Relaxed surfaces of GaRh2Fe3O9 (P63/mcm)

Miller indices refer to the conventional cell with roughly a = 5.5 Å, c = 12.0 Å. A slab's termination, or an adsorbate's site, needn't be the most stable one. Unless it was free, the lattice is the bulk crystal's, which may come from another functional.

A (0001) slab (6 Fe, 2 Ga, 18 O and 4 Rh atoms, net moment 10 μB), relaxed in r2SCAN+U with the first 12 atoms held:
30
Lattice="5.5471 0 0 2.7735 4.8053 0 0 0 24.3197" pbc="T T F"
O 0.015 0 11.129
Fe 1.856 0 11.129
O 2.765 1.588 11.129
Fe 4.62 1.607 11.129
Fe 1.846 3.199 11.129
O 5.539 3.217 11.129
O 1.832 0 13.198
O 4.63 1.589 13.191
O 1.856 3.216 13.191
Ga 0 0 14.139
Rh 2.774 1.6 14.139
Rh 5.547 3.205 14.139
O 6.49 1.638 7.306
O 3.716 3.166 7.305
O 6.433 4.804 7.302
Ga 8.319 4.804 8.047
Rh 2.773 1.602 8.142
Rh 5.547 3.203 8.142
O 4.631 1.583 9.11
O 7.404 3.221 9.11
O 4.604 4.804 9.098
O 3.722 0.002 15.101
O 0.915 1.581 15.086
O 3.687 3.226 15.099
Fe 3.694 0.019 17.051
Fe 0.937 1.601 17.124
Fe 3.736 3.206 17.059
O 8.282 4.762 17.466
O 2.88 1.605 17.556
O 5.562 3.294 17.565

A (10-14) slab (30 Fe, 10 Ga, 90 O and 20 Rh atoms, net moment 42 μB), relaxed in r2SCAN+U:
150
Lattice="5.5471 0 0 0 22.6818 0 0 0 26.3529" pbc="T T F"
O 2.834 2.51 6.785
O 2.713 13.851 6.785
O 0.667 9.846 6.902
O 4.88 21.187 6.902
Fe 4.47 2.906 7.442
O 4.596 6.483 7.388
Rh 5.355 8.322 7.435
Fe 1.077 14.247 7.442
O 0.951 17.824 7.388
Rh 0.192 19.662 7.435
O 0.101 1.352 7.628
O 5.446 12.693 7.628
Fe 1.895 1.709 8.062
O 3.614 8.686 8.102
Fe 3.652 13.05 8.062
O 1.933 20.027 8.102
O 1.869 5.266 8.218
Fe 0.891 11.214 8.163
O 3.678 16.607 8.218
Fe 4.656 22.555 8.163
Ga 2.881 6.897 8.281
Ga 2.666 18.238 8.281
O 2.8 0.081 8.541
O 2.748 11.422 8.541
O 0.984 7.609 8.822
O 4.563 18.95 8.822
Rh 0.073 5.762 8.996
Rh 5.474 17.103 8.996
O 4.686 3.946 9.071
O 0.861 15.287 9.071
O 0.003 10.228 9.572
O 5.544 21.569 9.572
Fe 3.666 10.262 9.688
Fe 1.881 21.603 9.688
O 1.835 2.608 9.813
Rh 2.794 4.44 9.846
O 3.712 13.949 9.813
Rh 2.753 15.781 9.846
O 3.748 6.268 9.886
O 1.799 17.609 9.886
O 2.739 8.864 10.584
O 2.808 20.205 10.584
O 4.629 1.31 10.684
Ga 5.54 3.085 10.694
O 0.968 4.936 10.665
Fe 0.898 9.014 10.66
O 0.918 12.651 10.684
Ga 0.007 14.425 10.694
O 4.58 16.277 10.665
Fe 4.65 20.355 10.66
O 0.03 7.564 11.406
O 5.517 18.905 11.406
Rh 2.8 1.783 11.47
O 3.724 3.622 11.491
Fe 3.702 7.535 11.495
O 3.696 11.265 11.475
Rh 2.747 13.124 11.47
O 1.823 14.963 11.491
Fe 1.845 18.876 11.495
O 1.851 22.606 11.475
Rh 5.543 0.474 12.301
O 0.924 2.312 12.295
Fe 0.91 6.174 12.313
O 2.767 6.164 12.347
Rh 0.004 11.814 12.301
O 4.623 13.653 12.295
O 2.78 17.504 12.347
Fe 4.637 17.514 12.313
O 0.965 9.981 12.376
O 4.582 21.322 12.376
O 3.697 0.953 13.141
O 1.85 12.294 13.141
Fe 3.674 4.795 13.176
O 5.524 4.795 13.176
O 3.697 8.637 13.212
Ga 2.774 10.466 13.176
O 0.023 16.136 13.176
Fe 1.873 16.136 13.176
O 1.85 19.978 13.212
Ga 2.774 21.806 13.176
Fe 0.91 3.417 14.039
O 2.767 3.427 14.005
O 4.582 10.95 13.977
O 2.78 14.767 14.005
Fe 4.637 14.757 14.039
O 0.965 22.291 13.977
O 0.924 7.278 14.058
Rh 5.543 9.117 14.052
O 4.623 18.619 14.058
Rh 0.004 20.457 14.052
O 0.03 2.026 14.947
Fe 3.702 2.055 14.858
O 3.724 5.968 14.862
Rh 2.8 7.807 14.883
O 1.851 9.666 14.878
Fe 1.845 13.396 14.858
O 5.517 13.367 14.947
O 1.823 17.309 14.862
Rh 2.747 19.148 14.883
O 3.696 21.007 14.878
Fe 0.898 0.576 15.693
O 0.968 4.654 15.688
Ga 5.54 6.506 15.659
O 4.629 8.28 15.669
Fe 4.65 11.917 15.693
O 4.58 15.995 15.688
Ga 0.007 17.847 15.659
O 0.918 19.621 15.669
O 2.739 0.726 15.769
O 2.808 12.067 15.769
O 3.748 3.322 16.467
Rh 2.794 5.15 16.506
O 1.835 6.982 16.539
O 1.799 14.663 16.467
Rh 2.753 16.491 16.506
O 3.712 18.323 16.539
Fe 1.881 10.669 16.665
Fe 3.666 22.01 16.665
O 5.544 10.703 16.781
O 0.003 22.044 16.781
O 4.686 5.644 17.281
O 0.861 16.985 17.281
Rh 0.073 3.828 17.357
Rh 5.474 15.169 17.357
O 0.984 1.981 17.531
O 4.563 13.322 17.531
O 2.8 9.509 17.812
O 2.748 20.85 17.812
Ga 2.881 2.693 18.072
O 1.869 4.324 18.135
Ga 2.666 14.034 18.072
O 3.678 15.665 18.135
Fe 4.656 9.717 18.19
Fe 0.891 21.058 18.19
O 3.614 0.904 18.251
Fe 1.895 7.881 18.291
O 1.933 12.245 18.251
Fe 3.652 19.222 18.291
O 0.101 8.238 18.724
O 5.446 19.579 18.724
Rh 5.355 1.269 18.917
Fe 4.47 6.684 18.911
Rh 0.192 12.609 18.917
Fe 1.077 18.025 18.911
O 4.596 3.107 18.965
O 0.951 14.448 18.965
O 4.88 11.085 19.451
O 0.667 22.426 19.451
O 2.834 7.08 19.567
O 2.713 18.421 19.567

A (10-10) slab (18 Fe, 6 Ga, 54 O and 12 Rh atoms, net moment 26 μB), relaxed in r2SCAN+U with the first 30 atoms held:
90
Lattice="5.5471 0 0 0 12.0422 0 0 0 27.1673" pbc="T T F"
Ga 2.774 0 11.975
O 4.606 0.942 11.975
O 2.788 3.011 11.975
Fe 4.629 3.011 11.975
O 4.606 5.08 11.975
Ga 2.774 6.021 11.975
O 0.942 6.963 11.975
Fe 0.918 9.032 11.975
O 2.759 9.032 11.975
O 0.942 11.101 11.975
Rh 0 0 13.576
O 1.856 0.948 13.565
Fe 1.846 3.011 13.582
O 5.539 3.011 13.564
O 1.856 5.073 13.565
Rh 0 6.021 13.576
O 3.691 6.969 13.565
O 0.008 9.032 13.564
Fe 3.701 9.032 13.582
O 3.691 11.094 13.565
Rh 2.774 0 15.18
O 4.63 0.948 15.191
O 2.765 3.011 15.192
Fe 4.62 3.011 15.174
O 4.63 5.073 15.191
Rh 2.774 6.021 15.18
O 0.918 6.969 15.191
Fe 0.927 9.032 15.174
O 2.782 9.032 15.192
O 0.918 11.094 15.191
O 5.225 3.011 7.014
O 0.322 9.032 7.014
Fe 1.473 3.011 7.182
Fe 4.074 9.032 7.182
O 1.562 0.987 7.268
O 1.562 5.034 7.268
O 3.985 7.008 7.268
O 3.985 11.055 7.268
Ga 0 0 7.584
Ga 0 6.021 7.584
O 2.608 3.011 8.668
Fe 4.492 3.011 8.675
Fe 1.056 9.032 8.675
O 2.939 9.032 8.668
Rh 2.774 0 8.8
Rh 2.774 6.021 8.8
O 4.56 0.996 8.893
O 4.56 5.025 8.893
O 0.987 7.017 8.893
O 0.987 11.046 8.893
Fe 1.8 3.011 10.349
O 5.492 3.011 10.341
O 0.055 9.032 10.341
Fe 3.747 9.032 10.349
Rh 0 0 10.446
O 1.852 0.942 10.407
O 1.852 5.079 10.407
Rh 0 6.021 10.446
O 3.696 6.963 10.407
O 3.696 11.1 10.407
Ga 0 0 16.68
Ga 0 6.021 16.68
O 1.819 0.958 16.752
Fe 1.852 3.011 16.815
O 5.529 3.011 16.816
O 1.819 5.064 16.752
O 3.728 6.979 16.752
O 0.018 9.032 16.816
Fe 3.695 9.032 16.815
O 3.728 11.085 16.752
Rh 2.774 0 18.307
O 4.611 0.929 18.282
O 4.611 5.092 18.282
Rh 2.774 6.021 18.307
O 0.936 6.951 18.282
O 0.936 11.113 18.282
O 2.856 3.011 18.384
O 2.691 9.032 18.384
Fe 4.689 3.011 18.569
Fe 0.858 9.032 18.569
Rh 0 0 19.719
O 1.688 1.102 19.723
Fe 1.577 3.011 19.726
O 1.688 4.919 19.723
Rh 0 6.021 19.719
O 3.859 7.123 19.723
Fe 3.97 9.032 19.726
O 3.859 10.94 19.723
O 5.395 3.011 20.273
O 0.152 9.032 20.273

A (10-13) slab (24 Fe, 8 Ga, 72 O and 16 Rh atoms, net moment 40.6 μB), relaxed in r2SCAN+U with the first 45 atoms held:
120
Lattice="5.5471 0 0 2.7735 18.7837 0 0 0 26.4395" pbc="T T F"
O 2.765 10.869 11.028
Fe 4.62 10.883 11.017
O 3.691 17.096 10.985
O 3.691 4.644 11.07
Ga 2.774 15.268 11.277
Fe 3.701 0.869 11.536
O 5.555 0.883 11.525
O 4.63 7.108 11.483
O 7.403 13.441 11.568
Rh 5.547 5.261 11.791
Fe 1.856 9.65 12.047
O 5.562 9.65 12.047
O 6.489 15.872 11.999
O 0.942 3.429 12.094
Rh 5.547 14.04 12.303
O 1.856 5.86 12.526
O 4.63 12.192 12.611
Fe 3.701 18.431 12.557
O 5.555 18.417 12.569
Ga 2.774 4.032 12.817
O 3.691 14.656 13.023
O 3.691 2.205 13.108
O 2.765 8.431 13.065
Fe 4.62 8.417 13.077
Rh 2.774 12.808 13.331
O 4.606 4.636 13.539
O 1.832 10.977 13.635
O 2.759 17.198 13.587
Fe 6.465 17.198 13.587
Rh 5.547 2.804 13.843
Fe 1.846 7.195 14.097
O 5.539 7.181 14.109
O 6.465 13.408 14.066
O 0.918 0.956 14.151
Ga 5.547 11.58 14.357
O 1.856 3.42 14.563
O 4.63 9.753 14.649
Fe 3.701 15.965 14.617
O 5.555 15.979 14.605
Rh 2.774 1.573 14.872
O 2.788 5.962 15.127
Fe 4.629 5.962 15.127
O 3.715 12.184 15.08
O 6.489 18.525 15.175
Rh 2.774 10.352 15.383
O 5.566 5.41 6.948
O 4.681 11.31 7.164
O 5.527 14.086 7.414
Fe 3.905 5.763 7.559
O 7.338 18.284 7.605
O 3.214 1.681 7.812
Rh 5.549 9.924 7.912
Rh 5.097 1.366 8.021
O 2.706 4.407 8.042
O 6.442 8.143 8.183
Fe 7.092 14.547 8.169
Fe 0.906 4.77 8.346
Fe 4.576 12.869 8.277
Ga 5.556 18.66 8.385
O 1.718 10.452 8.603
O 4.579 17.004 8.582
O 2.769 13.126 8.674
Rh 2.702 8.781 8.804
O 1.063 0.604 9.046
O 3.748 6.999 9.04
Fe 3.604 3.151 9.131
O 5.602 3.166 9.081
Rh 2.783 17.625 9.259
O 4.536 9.408 9.508
O 7.376 15.829 9.575
Ga 5.53 7.579 9.791
O 5.452 12.084 9.825
O 0.93 5.829 10.021
Fe 1.807 12.172 9.961
O 6.483 18.25 10.058
Rh 5.505 16.425 10.292
O 2.771 2.144 10.513
Fe 0.916 2.174 10.522
O 1.868 8.242 10.523
O 4.597 14.678 10.611
Rh 2.788 6.426 10.79
O 4.6 2.164 15.522
O 1.875 8.542 15.674
Fe 6.484 14.645 15.669
O 2.822 14.654 15.67
Ga 5.512 0.446 15.849
O 6.502 10.959 16.033
O 3.705 17.382 16.164
O 5.469 4.801 16.321
Rh 5.599 9.245 16.361
Fe 1.802 5.001 16.467
O 1.807 1.025 16.641
O 4.544 7.444 16.682
Fe 3.688 13.391 16.869
O 5.607 13.47 16.868
Rh 5.562 17.973 16.898
O 3.789 9.909 16.987
O 6.523 16.18 17.103
O 2.796 3.814 17.527
Ga 2.709 8.122 17.509
O 7.435 18.601 17.592
O 1.663 6.516 17.672
Rh 2.865 16.751 17.828
Fe 4.628 4.197 17.942
O 6.587 9 18.103
O 2.828 12.213 18.124
O 3.697 14.986 18.086
Fe 1.864 2.274 18.165
Rh 5.462 7.381 18.382
Fe 6.558 12.76 18.506
O 5.623 2.72 18.571
Ga 5.399 15.557 18.59
O 4.645 17.323 18.602
Fe 3.928 10.623 18.736
Fe 4.464 1.207 18.917
O 4.795 5.726 18.933
O 3.881 8.495 19.009
O 5.426 11.459 19.216
O 6.43 14.367 19.417
O 2.815 1.608 19.516

A (0001) slab (24 Fe, 8 Ga, 72 O and 16 Rh atoms, net moment 44 μB), relaxed in r2SCAN+U:
120
Lattice="5.5471 0 0 0 19.221 0 0 0 26.3822" pbc="T T F"
O 0.553 2.844 6.483
O 3.243 14.408 6.609
O 3.289 1.353 6.808
O 0.481 15.879 6.753
O 3.283 17.472 6.823
O 0.509 18.994 6.864
Fe 1.441 1.489 7.223
Fe 4.184 15.77 7.225
Fe 4.462 2.848 7.346
Fe 1.577 14.391 7.327
Fe 1.44 17.403 7.27
Fe 4.214 19.04 7.262
O 1.367 1.436 9.184
O 4.113 3.122 9.23
O 1.383 14.166 9.247
O 4.146 15.778 9.192
O 1.381 17.432 9.188
O 4.196 19.036 9.194
O 1.369 4.677 9.304
O 4.166 6.275 9.313
O 1.374 11.015 9.336
O 4.137 12.558 9.349
O 1.384 7.79 9.396
O 4.091 9.431 9.352
Rh 3.22 1.445 10.14
Ga 3.197 4.726 10.091
Ga 0.424 9.445 10.107
Rh 3.24 17.417 10.133
Rh 0.464 3.082 10.166
Rh 0.453 6.248 10.204
Rh 3.213 7.833 10.203
Rh 3.202 11.004 10.21
Rh 0.426 12.573 10.206
Ga 3.24 14.14 10.208
Rh 0.459 15.8 10.151
Ga 0.454 19.066 10.249
O 5.068 1.411 11.088
O 2.296 3.008 11.104
O 5.07 4.634 11.135
O 5.06 14.253 11.122
O 2.317 15.813 11.079
O 5.088 17.434 11.071
O 2.302 19.038 11.054
O 2.315 6.219 11.182
O 5.057 7.871 11.178
O 2.259 9.427 11.178
O 5.07 10.999 11.183
O 2.288 12.636 11.174
O 3.212 1.4 13.15
O 3.216 17.45 13.115
O 0.467 19.039 13.069
Fe 5.068 1.424 13.18
O 0.431 3.037 13.171
Fe 2.289 3.012 13.153
O 3.236 4.615 13.209
Fe 5.077 4.63 13.179
O 0.446 6.22 13.22
Fe 2.303 6.225 13.207
Fe 5.071 7.828 13.173
Fe 2.303 9.424 13.176
O 3.212 11.01 13.232
Fe 5.068 11.034 13.202
O 0.431 12.648 13.211
Fe 2.289 12.623 13.229
O 3.236 14.226 13.173
Fe 5.077 14.24 13.204
O 0.446 15.83 13.162
Fe 2.303 15.836 13.176
Fe 5.071 17.438 13.21
Fe 2.303 19.034 13.207
O 3.216 7.84 13.267
O 0.467 9.428 13.313
O 5.07 1.389 15.199
O 2.288 3.026 15.208
O 5.07 14.245 15.247
O 2.315 15.829 15.2
O 5.057 17.481 15.204
O 2.259 19.038 15.204
O 5.06 4.642 15.26
O 2.317 6.202 15.303
O 5.088 7.824 15.311
O 2.302 9.428 15.329
O 5.068 11.021 15.294
O 2.296 12.618 15.278
Ga 0.454 9.455 16.133
Rh 3.202 1.394 16.172
Rh 0.426 2.962 16.176
Ga 3.24 4.529 16.175
Rh 0.459 6.19 16.232
Rh 3.24 7.806 16.249
Rh 3.22 11.056 16.243
Rh 0.464 12.693 16.216
Rh 0.453 15.859 16.178
Rh 3.213 17.443 16.179
Ga 3.197 14.337 16.291
Ga 0.424 19.056 16.275
O 1.374 1.404 17.046
O 4.137 2.948 17.033
O 1.384 17.401 16.987
O 4.091 19.042 17.03
O 1.383 4.555 17.136
O 1.369 14.287 17.079
O 4.166 15.885 17.069
O 4.146 6.168 17.19
O 1.381 7.822 17.194
O 4.196 9.425 17.188
O 1.367 11.046 17.199
O 4.113 12.733 17.152
Fe 4.462 12.459 19.036
Fe 1.577 4.781 19.055
Fe 1.44 7.792 19.112
Fe 4.214 9.429 19.121
Fe 4.184 6.159 19.157
Fe 1.441 11.1 19.159
O 0.509 9.383 19.518
O 0.481 6.268 19.63
O 3.283 7.862 19.559
O 3.289 10.964 19.575
O 3.243 4.797 19.773
O 0.553 12.455 19.899
